Relaxed surfaces of VMo7Hg8O32 (P2)

Miller indices refer to the conventional cell with roughly a = 11.3 Å, b = 6.1 Å, c = 10.3 Å, beta = 112.3°. A slab's termination, or an adsorbate's site, needn't be the most stable one. Unless it was free, the lattice is the bulk crystal's, which may come from another functional.

A (112) slab with F added as an adsorbate (1 F, 24 Hg, 21 Mo, 96 O and 3 V atoms, net moment 2 μB), relaxed in r2SCAN with the first 68 atoms held:
145
Lattice="12.8087 0 0 -2.5508 15.7972 0 0 0 24.0268" pbc="T T F"
O 9.575 2.608 6.009
O 8.305 10.513 6.007
O 1.906 10.564 5.992
O 3.009 2.702 6.199
O -0.869 13.876 6.636
O 3.173 5.746 6.747
O 0.366 6.007 6.651
O 6.773 6.005 6.683
O 8.323 13.611 6.749
O 5.518 13.93 6.687
O 9.576 5.695 6.815
O 1.948 13.719 6.762
O 10.708 0.412 7.396
O 4.283 0.46 7.369
Mo 1.913 6.67 7.437
O 2.984 8.335 7.367
O 9.387 8.3 7.376
Hg -0.062 0.452 7.549
Hg 6.306 0.453 7.543
Hg 5.663 4.505 7.482
Hg 12.058 4.537 7.476
Mo 8.316 6.642 7.482
Hg 5.009 8.348 7.546
Hg 11.414 8.334 7.515
Hg -1.999 12.414 7.465
Hg 4.381 12.475 7.505
Mo 0.63 14.569 7.458
Mo 7.089 14.551 7.465
O 1.968 0.525 7.621
O 8.339 0.541 7.635
Mo 9.407 2.217 7.638
O 7.04 8.448 7.624
O 0.637 8.458 7.564
Mo 1.715 10.141 7.61
Mo 8.116 10.119 7.632
V 3.123 2.109 7.675
O 0.39 11.119 8.146
O 8.101 3.217 8.179
O 6.81 11.127 8.158
O 4.653 2.967 8.321
O 11.034 3.019 8.341
O 1.778 3.129 8.258
O 9.75 10.923 8.335
O 3.324 10.967 8.334
O 1.828 6.207 9.093
O 8.216 6.207 9.144
O 0.563 14.087 9.108
O 7.013 14.076 9.116
O 4.912 6.317 9.284
O 11.305 6.285 9.289
O 10.035 14.163 9.295
O 3.56 14.139 9.405
O 2.039 9.564 9.838
O 9.72 1.631 9.874
O 3.307 1.653 9.854
O 8.452 9.562 9.864
O 6.225 1.354 10.042
O -1.46 9.243 9.977
O 4.929 9.3 10.004
O -0.207 1.35 10.071
Mo 4.962 2.417 10.527
Mo 10.118 10.308 10.542
Mo 11.338 2.4 10.581
O -0.415 4.035 10.589
O 5.98 4.061 10.594
Mo 3.659 10.327 10.568
O -1.659 11.932 10.604
O 4.725 11.952 10.593
Hg 8.03 4.069 10.671
Hg 0.978 8.077 10.741
Hg 0.4 12.055 10.735
Hg 8.655 0.113 10.755
Hg 2.241 0.19 10.75
Hg 1.614 4.138 10.754
Hg 7.39 8.083 10.766
Hg 6.764 12.018 10.782
O 10.067 4.193 10.875
O 3.645 4.258 10.886
Mo 11.099 5.821 10.938
Mo 4.684 5.87 10.95
O 2.429 12.081 10.928
O 8.801 12.105 10.944
V 3.562 13.607 10.947
Mo 9.838 13.738 10.957
O 9.84 6.848 11.54
O 3.477 6.963 11.504
O 2.276 14.698 11.518
O 8.605 14.796 11.527
O -0.1 6.58 11.614
O 5.07 14.383 11.628
O -1.347 14.489 11.642
O 6.347 6.58 11.679
O 4.695 2 12.178
O 11.113 1.992 12.237
O 9.881 9.845 12.19
O 3.491 9.869 12.226
O 7.815 1.921 12.339
O 0.084 9.983 12.333
O 1.39 2.103 12.364
O 6.547 9.939 12.528
O 7.709 4.512 13.111
O 4.996 5.352 13.149
O 11.441 5.224 13.197
O 3.693 13.128 13.196
O 10.185 13.157 13.188
O 1.551 5.014 13.275
O 6.654 12.87 13.339
O 0.306 12.976 13.358
O 1.292 7.715 13.695
O 7.544 7.7 13.744
Mo 6.838 5.837 13.777
Mo 0.26 6.026 13.842
O 0.06 15.653 13.84
Hg 9.741 7.758 13.907
Mo 5.357 13.884 13.888
Mo -1.008 13.977 13.89
O 6.45 15.551 13.937
Hg 2.09 15.722 13.914
Mo 7.712 1.553 14.019
Mo 1.317 1.663 14.028
Hg 3.978 3.816 14.011
Hg 3.273 7.957 13.989
V 6.727 9.371 14.022
Mo -0.025 9.524 13.991
Hg 2.585 11.652 14.001
Hg 9.14 11.653 14.018
Hg 8.485 15.729 13.982
Hg 10.287 3.797 14.103
O -1.014 7.871 14.124
O 4.106 15.669 14.116
O -2.289 15.782 14.123
O 6.388 2.425 14.66
O 0.06 2.591 14.718
O -1.244 10.506 14.682
O 9.21 2.233 14.848
O 2.862 2.304 14.805
F 8.823 5.874 14.8
O 5.153 8.37 14.762
O 1.548 10.104 14.799
O 8.005 10.196 14.82
O 5.221 9.803 14.966
O 6.294 5.471 15.326
O 0.188 5.712 15.493
O 5.172 13.429 15.5
O -1.168 13.604 15.522

A (112) slab (24 Hg, 21 Mo, 96 O and 3 V atoms, net moment 1 μB), relaxed in r2SCAN with the first 76 atoms held:
144
Lattice="12.8087 0 0 -2.5508 15.7972 0 0 0 24.0268" pbc="T T F"
O 0.11 5.622 6.048
O 6.463 5.634 6.03
O -1.229 13.551 6.012
O 5.116 13.559 6.063
O 2.835 2.239 6.693
O 9.211 2.276 6.679
O 1.558 10.145 6.688
O 7.898 10.131 6.708
O 0.032 2.542 6.804
O 6.41 2.559 6.837
O -1.239 10.441 6.826
O 5.183 10.444 6.971
O -1.032 7.838 7.394
O 5.399 7.86 7.377
O -2.327 15.742 7.407
Mo 1.289 1.613 7.494
Mo 7.685 1.636 7.506
Hg 3.935 3.736 7.512
Hg 10.337 3.76 7.485
V 6.523 9.417 7.53
Mo 0.021 9.501 7.496
Hg 2.633 11.65 7.519
Hg 9.026 11.607 7.512
O 4.067 15.769 7.46
Hg 3.378 7.844 7.564
Hg 9.749 7.816 7.578
Mo -1.067 13.926 7.644
O 6.42 15.632 7.647
Hg 2.047 15.73 7.624
Hg 8.453 15.733 7.568
Mo 0.26 6.033 7.673
Mo 6.604 6.065 7.651
O 1.333 7.704 7.661
O 7.718 7.734 7.677
Mo 5.35 13.951 7.686
O 0.021 15.607 7.671
O 1.54 5.016 8.248
O 7.928 5.093 8.219
O 0.261 12.945 8.171
O 6.674 12.95 8.173
O 10.125 13.106 8.344
O 4.983 5.248 8.367
O 11.41 5.246 8.351
O 3.695 13.147 8.373
O 1.378 2.073 9.15
O 6.509 9.922 9.074
O 7.802 2.098 9.16
O 0.12 9.95 9.157
O 4.683 1.998 9.347
O 11.103 2.009 9.284
O 3.447 9.856 9.317
O 9.884 9.853 9.341
O -0.106 6.606 9.882
O 6.271 6.652 9.876
O 5.045 14.438 9.881
O -1.372 14.489 9.873
O 8.557 14.799 10.044
O 3.384 6.903 10.074
O 9.818 6.908 10.058
O 2.262 14.765 10.11
V 3.462 13.648 10.51
O 10.042 4.219 10.631
Mo 4.655 5.869 10.601
Mo 11.07 5.854 10.589
O 2.396 12.104 10.571
O 8.776 12.106 10.619
Mo 9.803 13.74 10.579
O 3.624 4.233 10.682
Hg 7.354 8.128 10.744
Hg 8.619 0.146 10.775
Hg 2.239 0.176 10.781
Hg 1.607 4.12 10.84
Hg 8.009 4.144 10.77
Hg 0.971 8.077 10.795
Hg 6.746 12.038 10.777
Hg 0.379 12.05 10.77
O 5.969 4.051 10.919
O -1.671 11.932 10.944
O 4.736 11.871 10.903
Mo 11.306 2.412 10.953
Mo 4.919 2.481 10.979
O -0.422 4.039 10.971
Mo 3.644 10.313 10.967
Mo 10.09 10.317 10.99
O 12.564 1.369 11.508
O 6.065 1.372 11.619
O 9.701 1.656 11.64
O 4.858 9.226 11.56
O 11.298 9.243 11.584
O 3.206 1.75 11.715
O 2.011 9.572 11.696
O 8.437 9.58 11.67
O 11.292 6.284 12.245
O 3.739 14.028 12.151
O 10.058 14.16 12.234
O 4.9 6.27 12.26
O 1.818 6.168 12.447
O 8.195 6.2 12.401
O 7.096 14.085 12.414
O 0.585 14.071 12.463
O 10.957 3.048 13.199
O 4.557 3.083 13.232
O 3.325 10.916 13.219
O 9.707 10.936 13.202
O 8.025 3.224 13.305
O 0.389 11.123 13.419
O 6.779 11.128 13.385
V 3.232 1.978 13.648
O 1.641 3.01 13.653
Hg 3.762 15.75 13.671
O 1.949 0.431 13.831
O 8.375 0.525 13.855
Hg 12.726 0.459 13.943
Mo 9.325 2.219 13.882
O 7.027 8.446 13.898
Mo 1.711 10.125 13.929
Mo 8.087 10.121 13.905
Hg 11.411 8.335 14.008
O 0.631 8.435 13.957
Hg 4.992 8.352 13.979
Hg 4.443 12.425 13.981
Hg 11.992 4.549 14.078
Hg 5.662 4.573 14.077
Mo 1.904 6.642 14.1
Mo 8.322 6.655 14.057
Hg 10.787 12.387 14.09
Mo 0.577 14.567 14.1
Mo 7.128 14.573 14.061
O 10.716 0.457 14.16
O 4.23 0.576 14.172
O 2.97 8.303 14.171
O 9.381 8.307 14.153
O 9.581 5.708 14.725
O 3.174 5.718 14.788
O 8.368 13.656 14.809
O 5.544 13.936 14.798
O 2.047 13.963 14.787
O 2.363 2.908 14.867
O 0.365 5.985 14.894
O 6.792 6.029 14.904
O -0.79 13.736 14.97
O 9.456 2.615 15.513
O 8.275 10.503 15.534
O 1.904 10.52 15.555
